Relaxed crystal structures

ZrV3O9 (P-1), relaxed in r2SCAN+U:
{"group": "P-1", "cell": {"a": 6.65, "b": 6.763, "c": 9.287, "alpha": 81.57, "beta": 71.93, "gamma": 102.51}, "sites": [["Zr", "2i", 0.9098, 0.1654, 0.7689], ["V", "2i", 0.3257, 0.5205, 0.7698], ["V", "2i", 0.338, 0.0046, 0.8113], ["V", "2i", 0.9063, 0.6729, 0.6599], ["O", "2i", 0.2564, 0.2213, 0.7351], ["O", "2i", 1.0339, 0.4911, 0.7316], ["O", "2i", 0.5817, 0.1157, 0.8262], ["O", "2i", 0.9183, 0.8702, 0.7539], ["O", "2i", 0.6443, 0.5573, 0.6818], ["O", "2i", 0.3707, 0.8224, 0.7063], ["O", "2i", 0.2712, 0.4804, 0.9502], ["O", "2i", 0.1583, 0.8889, -0.0069], ["O", "2i", 1.0495, 0.7692, 0.4684]]}
